Relaxed structures from a DFT study of CH3CC adsorbed on Si-terminated CoSi2(111)

They can include metastable forms and reference structures, such as a clean host or a free molecule. Learned potentials proposed many of the starting structures, and made any amorphous part.

A slab (C3Co36H3Si72), relaxed in rev-vdW-DF2 with the first 54 atoms held:
114
Lattice="11.3475 0 0 -5.6737 9.8272 0 0 0 27.5" pbc="T T F"
Si 0 2.184 6
Si 3.783 2.184 6
Si 7.565 2.184 6
Si -1.891 5.46 6
Si 1.891 5.46 6
Si 5.674 5.46 6
Si -3.782 8.735 6
Si 0 8.735 6
Si 3.783 8.735 6
Co 1.891 1.092 6.772
Co 5.674 1.092 6.772
Co 9.456 1.092 6.772
Co 0 4.368 6.772
Co 3.783 4.368 6.772
Co 7.565 4.368 6.772
Co -1.891 7.643 6.772
Co 1.891 7.643 6.772
Co 5.674 7.643 6.772
Si 0 0 7.544
Si 3.783 0 7.544
Si 7.565 0 7.544
Si -1.891 3.276 7.544
Si 1.891 3.276 7.544
Si 5.674 3.276 7.544
Si -3.783 6.552 7.544
Si 0 6.552 7.544
Si 3.783 6.552 7.544
Si 1.891 1.092 9.088
Si 5.674 1.092 9.088
Si 9.456 1.092 9.088
Si 0 4.368 9.088
Si 3.783 4.368 9.088
Si 7.565 4.368 9.088
Si -1.891 7.643 9.088
Si 1.891 7.643 9.088
Si 5.674 7.643 9.088
Co 0 0 9.861
Co 3.783 0 9.861
Co 7.565 0 9.861
Co -1.891 3.276 9.861
Co 1.891 3.276 9.861
Co 5.674 3.276 9.861
Co -3.783 6.552 9.861
Co 0 6.552 9.861
Co 3.783 6.552 9.861
Si 0 2.184 10.633
Si 3.783 2.184 10.633
Si 7.565 2.184 10.633
Si -1.891 5.46 10.633
Si 1.891 5.46 10.633
Si 5.674 5.46 10.633
Si -3.782 8.735 10.633
Si 0 8.735 10.633
Si 3.783 8.735 10.633
Si 7.591 0 12.195
Si -1.867 3.263 12.184
Si 1.921 3.264 12.19
Si 5.703 3.264 12.186
Si -3.755 6.526 12.195
Si 0.022 6.523 12.196
Si 3.813 6.532 12.196
Si -5.651 9.811 12.186
Si -1.86 9.804 12.186
Co 0.022 2.174 12.928
Co 3.811 2.165 12.927
Co 1.917 5.441 12.94
Co -3.76 8.72 12.924
Co 0.029 8.712 12.932
Co 3.803 8.72 12.935
Co 7.588 2.193 12.968
Co -1.873 5.434 12.955
Co 5.7 5.441 12.953
Si 1.913 1.079 13.692
Si 5.696 1.076 13.699
Si 9.476 1.084 13.701
Si 3.804 4.346 13.72
Si 0.019 4.35 13.726
Si -1.872 7.625 13.706
Si 1.911 7.626 13.716
Si 5.692 7.63 13.709
Si 7.584 4.367 13.777
Si 0.053 2.147 15.222
Si 3.783 2.156 15.228
Si -3.762 8.732 15.225
Si 0.028 8.727 15.249
Si 3.793 8.725 15.246
Si 7.582 2.195 15.275
Si -1.868 5.417 15.274
Si 1.91 5.428 15.257
Si 5.686 5.432 15.27
Co 1.916 1.067 16.003
Co 5.696 1.089 15.991
Co 9.482 1.087 15.992
Co 0.018 4.335 16.04
Co 3.808 4.334 16.03
Co -1.855 7.62 16.005
Co 1.911 7.618 16.024
Co 5.67 7.631 16.011
Co 7.576 4.418 16.156
Si -3.773 6.677 16.65
Si 1.914 3.25 16.692
Si 0.021 6.535 16.692
Si 3.789 6.528 16.694
Si -5.656 9.814 16.678
Si -1.866 9.807 16.675
Si 1.911 9.815 16.669
Si -1.748 3.196 16.844
Si 5.621 3.196 16.804
C 8.159 3.624 17.828
C 6.881 3.873 18.144
H 5.416 5.159 19.064
C 6.342 4.628 19.331
H 7.078 5.348 19.717
H 6.095 3.913 20.131

A slab (C3Co36H3Si72), relaxed in rev-vdW-DF2 with the first 54 atoms held:
114
Lattice="11.3475 0 0 -5.6737 9.8272 0 0 0 27.5" pbc="T T F"
Si 0 2.184 6
Si 3.783 2.184 6
Si 7.565 2.184 6
Si -1.891 5.46 6
Si 1.891 5.46 6
Si 5.674 5.46 6
Si -3.782 8.735 6
Si 0 8.735 6
Si 3.783 8.735 6
Co 1.891 1.092 6.772
Co 5.674 1.092 6.772
Co 9.456 1.092 6.772
Co 0 4.368 6.772
Co 3.783 4.368 6.772
Co 7.565 4.368 6.772
Co -1.891 7.643 6.772
Co 1.891 7.643 6.772
Co 5.674 7.643 6.772
Si 0 0 7.544
Si 3.783 0 7.544
Si 7.565 0 7.544
Si -1.891 3.276 7.544
Si 1.891 3.276 7.544
Si 5.674 3.276 7.544
Si -3.783 6.552 7.544
Si 0 6.552 7.544
Si 3.783 6.552 7.544
Si 1.891 1.092 9.088
Si 5.674 1.092 9.088
Si 9.456 1.092 9.088
Si 0 4.368 9.088
Si 3.783 4.368 9.088
Si 7.565 4.368 9.088
Si -1.891 7.643 9.088
Si 1.891 7.643 9.088
Si 5.674 7.643 9.088
Co 0 0 9.861
Co 3.783 0 9.861
Co 7.565 0 9.861
Co -1.891 3.276 9.861
Co 1.891 3.276 9.861
Co 5.674 3.276 9.861
Co -3.783 6.552 9.861
Co 0 6.552 9.861
Co 3.783 6.552 9.861
Si 0 2.184 10.633
Si 3.783 2.184 10.633
Si 7.565 2.184 10.633
Si -1.891 5.46 10.633
Si 1.891 5.46 10.633
Si 5.674 5.46 10.633
Si -3.782 8.735 10.633
Si 0 8.735 10.633
Si 3.783 8.735 10.633
Si -1.864 3.259 12.193
Si 1.922 3.259 12.19
Si 5.707 3.261 12.194
Si -3.754 6.529 12.187
Si 0.023 6.527 12.196
Si 3.817 6.527 12.196
Si -5.646 9.807 12.189
Si -1.857 9.809 12.188
Si 1.922 9.822 12.193
Co 0.027 2.166 12.928
Co 3.81 2.168 12.93
Co 7.592 2.179 12.945
Co 1.918 5.44 12.942
Co -3.753 8.715 12.928
Co 0.034 8.721 12.93
Co 3.804 8.721 12.931
Co -1.877 5.435 12.956
Co 5.711 5.437 12.959
Si 1.913 1.083 13.698
Si 5.697 1.081 13.715
Si 9.478 1.082 13.714
Si 0.018 4.353 13.715
Si 3.809 4.353 13.718
Si -1.867 7.63 13.697
Si 1.914 7.628 13.714
Si 5.697 7.632 13.697
Si 7.587 4.35 13.775
Si 0.029 2.168 15.234
Si 3.799 2.168 15.237
Si 0.019 8.721 15.243
Si 3.808 8.721 15.245
Si -3.761 8.772 15.226
Si 7.586 2.174 15.262
Si 1.914 5.446 15.26
Si -1.89 5.453 15.273
Si 5.715 5.455 15.274
Co 1.912 1.102 16.008
Co 5.699 1.073 16.024
Co 9.473 1.074 16.021
Co 0.011 4.364 16.018
Co 3.813 4.365 16.023
Co -1.884 7.643 15.989
Co 1.912 7.635 16.02
Co 5.708 7.645 15.988
Co 7.583 4.322 16.178
Si -1.808 3.218 16.686
Si 5.622 3.216 16.692
Si 1.907 3.28 16.703
Si 0.009 6.555 16.678
Si 3.804 6.555 16.687
Si -5.653 9.826 16.688
Si -1.879 9.824 16.688
Si 1.907 9.809 16.695
Si -3.764 6.639 16.758
C 7.576 4.974 17.897
C 7.577 5.926 18.733
C -3.771 6.708 19.969
H 6.682 7.347 20.028
H -2.884 7.357 20.023
H 7.583 6.033 20.838

A slab (C3Co36H3Si72), relaxed in rev-vdW-DF2 with the first 54 atoms held:
114
Lattice="11.3475 0 0 -5.6737 9.8272 0 0 0 27.5" pbc="T T F"
Si 0 2.184 6
Si 3.783 2.184 6
Si 7.565 2.184 6
Si -1.891 5.46 6
Si 1.891 5.46 6
Si 5.674 5.46 6
Si -3.782 8.735 6
Si 0 8.735 6
Si 3.783 8.735 6
Co 1.891 1.092 6.772
Co 5.674 1.092 6.772
Co 9.456 1.092 6.772
Co 0 4.368 6.772
Co 3.783 4.368 6.772
Co 7.565 4.368 6.772
Co -1.891 7.643 6.772
Co 1.891 7.643 6.772
Co 5.674 7.643 6.772
Si 0 0 7.544
Si 3.783 0 7.544
Si 7.565 0 7.544
Si -1.891 3.276 7.544
Si 1.891 3.276 7.544
Si 5.674 3.276 7.544
Si -3.783 6.552 7.544
Si 0 6.552 7.544
Si 3.783 6.552 7.544
Si 1.891 1.092 9.088
Si 5.674 1.092 9.088
Si 9.456 1.092 9.088
Si 0 4.368 9.088
Si 3.783 4.368 9.088
Si 7.565 4.368 9.088
Si -1.891 7.643 9.088
Si 1.891 7.643 9.088
Si 5.674 7.643 9.088
Co 0 0 9.861
Co 3.783 0 9.861
Co 7.565 0 9.861
Co -1.891 3.276 9.861
Co 1.891 3.276 9.861
Co 5.674 3.276 9.861
Co -3.783 6.552 9.861
Co 0 6.552 9.861
Co 3.783 6.552 9.861
Si 0 2.184 10.633
Si 3.783 2.184 10.633
Si 7.565 2.184 10.633
Si -1.891 5.46 10.633
Si 1.891 5.46 10.633
Si 5.674 5.46 10.633
Si -3.782 8.735 10.633
Si 0 8.735 10.633
Si 3.783 8.735 10.633
Si -1.865 3.258 12.188
Si 1.924 3.257 12.19
Si 5.698 3.27 12.195
Si -3.76 6.54 12.196
Si 0.034 6.539 12.186
Si 3.814 6.54 12.185
Si -5.643 9.807 12.187
Si -1.869 9.809 12.195
Si 1.934 9.806 12.195
Co 0.026 2.167 12.928
Co 3.809 2.17 12.938
Co 7.587 2.171 12.934
Co -1.862 5.446 12.921
Co 1.924 5.446 12.931
Co 0.03 8.725 12.934
Co 5.694 5.457 12.953
Co -3.763 8.72 12.951
Co 3.828 8.714 12.971
Si 1.908 1.082 13.72
Si 5.694 1.084 13.714
Si 9.477 1.083 13.702
Si 0.02 4.354 13.691
Si 3.803 4.359 13.724
Si 7.583 4.361 13.703
Si -1.869 7.634 13.705
Si 1.918 7.631 13.702
Si 5.706 7.628 13.777
Si 0.015 2.197 15.231
Si 7.589 2.163 15.248
Si -1.861 5.442 15.222
Si 1.874 5.431 15.225
Si 0.03 8.729 15.246
Si 3.788 2.181 15.254
Si 5.665 5.457 15.271
Si -3.772 8.738 15.266
Si 3.821 8.713 15.277
Co 1.891 1.086 16.031
Co 5.683 1.087 16.023
Co 9.482 1.073 15.995
Co 7.565 4.348 16
Co 0.004 4.359 16.003
Co 3.783 4.365 16.039
Co 1.911 7.62 15.993
Co -1.861 7.653 16.007
Co 5.749 7.607 16.156
Si -3.648 6.483 16.637
Si 3.789 0.004 16.686
Si 1.886 3.267 16.689
Si 5.68 3.264 16.687
Si 9.455 3.263 16.675
Si 0.007 6.541 16.678
Si 1.901 9.815 16.674
Si -0.006 0.083 16.805
Si 3.673 6.463 16.845
C 4.764 7.5 17.824
C 5.622 8.48 18.142
H -3.875 9.094 19.06
C -4.802 8.566 19.329
H 6.793 7.569 19.72
H 6.054 9.148 20.125

A slab (C3Co36H3Si72), relaxed in rev-vdW-DF2 with the first 54 atoms held:
114
Lattice="11.3475 0 0 -5.6737 9.8272 0 0 0 27.5" pbc="T T F"
Si 0 2.184 6
Si 3.783 2.184 6
Si 7.565 2.184 6
Si -1.891 5.46 6
Si 1.891 5.46 6
Si 5.674 5.46 6
Si -3.782 8.735 6
Si 0 8.735 6
Si 3.783 8.735 6
Co 1.891 1.092 6.772
Co 5.674 1.092 6.772
Co 9.456 1.092 6.772
Co 0 4.368 6.772
Co 3.783 4.368 6.772
Co 7.565 4.368 6.772
Co -1.891 7.643 6.772
Co 1.891 7.643 6.772
Co 5.674 7.643 6.772
Si 0 0 7.544
Si 3.783 0 7.544
Si 7.565 0 7.544
Si -1.891 3.276 7.544
Si 1.891 3.276 7.544
Si 5.674 3.276 7.544
Si -3.783 6.552 7.544
Si 0 6.552 7.544
Si 3.783 6.552 7.544
Si 1.891 1.092 9.088
Si 5.674 1.092 9.088
Si 9.456 1.092 9.088
Si 0 4.368 9.088
Si 3.783 4.368 9.088
Si 7.565 4.368 9.088
Si -1.891 7.643 9.088
Si 1.891 7.643 9.088
Si 5.674 7.643 9.088
Co 0 0 9.861
Co 3.783 0 9.861
Co 7.565 0 9.861
Co -1.891 3.276 9.861
Co 1.891 3.276 9.861
Co 5.674 3.276 9.861
Co -3.783 6.552 9.861
Co 0 6.552 9.861
Co 3.783 6.552 9.861
Si 0 2.184 10.633
Si 3.783 2.184 10.633
Si 7.565 2.184 10.633
Si -1.891 5.46 10.633
Si 1.891 5.46 10.633
Si 5.674 5.46 10.633
Si -3.782 8.735 10.633
Si 0 8.735 10.633
Si 3.783 8.735 10.633
Si -1.855 3.272 12.196
Si 1.917 3.256 12.19
Si 5.71 3.26 12.186
Si -3.746 6.54 12.195
Si 0.024 6.537 12.184
Si 3.808 6.54 12.186
Si -5.641 9.811 12.196
Si -1.866 9.807 12.186
Si 1.904 9.804 12.195
Co 0.029 2.171 12.94
Co 3.813 2.168 12.927
Co 7.6 2.171 12.932
Co 1.911 5.446 12.928
Co 5.698 5.447 12.924
Co 3.806 8.725 12.935
Co -1.859 5.456 12.955
Co -3.753 8.722 12.953
Co 0.004 8.711 12.968
Si 1.921 1.084 13.72
Si 5.699 1.081 13.699
Si 9.482 1.083 13.716
Si 0.025 4.36 13.726
Si 3.805 4.355 13.692
Si 7.591 4.36 13.706
Si 1.908 7.63 13.701
Si 5.694 7.634 13.709
Si -1.882 7.627 13.777
Si 3.807 2.197 15.228
Si 7.586 2.164 15.249
Si 1.949 5.432 15.222
Si 5.686 5.443 15.225
Si 3.797 8.731 15.246
Si 0.037 2.183 15.257
Si -1.842 5.461 15.274
Si -3.752 8.738 15.27
Si -0.001 8.715 15.275
Co 1.933 1.087 16.03
Co 5.688 1.074 15.991
Co 9.488 1.088 16.024
Co 7.603 4.348 16.005
Co 0.038 4.369 16.04
Co 3.817 4.358 16.003
Co 1.908 7.623 15.992
Co 5.683 7.653 16.011
Co -1.93 7.608 16.156
Si 0.024 0.006 16.694
Si -1.867 3.266 16.692
Si 1.925 3.269 16.692
Si 5.704 3.264 16.675
Si 3.802 6.543 16.678
Si 7.461 6.48 16.65
Si 1.912 9.816 16.669
Si 3.825 0.086 16.804
Si 0.14 6.467 16.844
C -0.95 7.501 17.828
C -1.804 8.484 18.144
H -3.653 9.104 19.063
C -2.727 8.573 19.331
H -2.977 7.577 19.722
H -2.233 9.151 20.129

A slab (C3Co36H3Si72), relaxed in rev-vdW-DF2 with the first 54 atoms held:
114
Lattice="11.3475 0 0 -5.6737 9.8272 0 0 0 27.5" pbc="T T F"
Si 0 2.184 6
Si 3.783 2.184 6
Si 7.565 2.184 6
Si -1.891 5.46 6
Si 1.891 5.46 6
Si 5.674 5.46 6
Si -3.782 8.735 6
Si 0 8.735 6
Si 3.783 8.735 6
Co 1.891 1.092 6.772
Co 5.674 1.092 6.772
Co 9.456 1.092 6.772
Co 0 4.368 6.772
Co 3.783 4.368 6.772
Co 7.565 4.368 6.772
Co -1.891 7.643 6.772
Co 1.891 7.643 6.772
Co 5.674 7.643 6.772
Si 0 0 7.544
Si 3.783 0 7.544
Si 7.565 0 7.544
Si -1.891 3.276 7.544
Si 1.891 3.276 7.544
Si 5.674 3.276 7.544
Si -3.783 6.552 7.544
Si 0 6.552 7.544
Si 3.783 6.552 7.544
Si 1.891 1.092 9.088
Si 5.674 1.092 9.088
Si 9.456 1.092 9.088
Si 0 4.368 9.088
Si 3.783 4.368 9.088
Si 7.565 4.368 9.088
Si -1.891 7.643 9.088
Si 1.891 7.643 9.088
Si 5.674 7.643 9.088
Co 0 0 9.861
Co 3.783 0 9.861
Co 7.565 0 9.861
Co -1.891 3.276 9.861
Co 1.891 3.276 9.861
Co 5.674 3.276 9.861
Co -3.783 6.552 9.861
Co 0 6.552 9.861
Co 3.783 6.552 9.861
Si 0 2.184 10.633
Si 3.783 2.184 10.633
Si 7.565 2.184 10.633
Si -1.891 5.46 10.633
Si 1.891 5.46 10.633
Si 5.674 5.46 10.633
Si -3.782 8.735 10.633
Si 0 8.735 10.633
Si 3.783 8.735 10.633
Si 0.024 0.002 12.173
Si 5.702 3.224 12.203
Si -1.867 3.264 12.183
Si 1.913 3.263 12.176
Si 7.56 6.54 12.186
Si 0.02 6.551 12.178
Si 3.818 6.56 12.191
Si -1.882 9.812 12.194
Si 1.927 9.813 12.189
Co 5.681 5.417 12.925
Co -1.894 5.467 12.917
Co 1.928 5.463 12.924
Co -3.783 8.72 12.939
Co 0.02 8.729 12.932
Co 7.621 2.149 12.978
Co 0.019 2.18 12.96
Co 3.784 2.158 12.965
Co 3.821 8.749 12.967
Si 0.011 4.406 13.633
Si 1.889 1.065 13.746
Si 5.691 1.085 13.716
Si 3.781 4.343 13.72
Si 7.58 4.35 13.705
Si 5.685 7.604 13.712
Si -1.886 7.652 13.708
Si 1.916 7.656 13.7
Si 9.514 1.086 13.799
Si 0.051 2.317 15.213
Si 5.652 5.361 15.225
Si -1.91 5.489 15.212
Si 1.9 5.526 15.215
Si -3.813 8.702 15.243
Si 0.012 8.736 15.243
Si 3.74 2.141 15.294
Si 7.677 2.137 15.303
Si 3.822 8.752 15.271
Co -0.002 4.474 15.906
Co 5.716 1.098 16.009
Co 3.733 4.314 16.043
Co 7.56 4.329 16.012
Co 5.679 7.48 16.02
Co -1.913 7.657 16.019
Co 1.929 7.695 16.013
Co 1.838 1.021 16.105
Co 9.672 1.137 16.208
Si -1.836 9.822 16.648
Si 7.618 0.039 16.705
Si 5.657 3.263 16.686
Si -1.86 3.399 16.699
Si 3.739 6.484 16.662
Si 7.605 6.48 16.672
Si 0.005 6.607 16.674
Si 1.814 3.409 16.797
Si 5.586 9.345 16.998
C 0.135 1.313 17.131
C 1.191 1.978 17.833
C 1.642 1.592 19.212
H 1.557 0.504 19.379
H 2.685 1.895 19.389
H 1.014 2.096 19.967
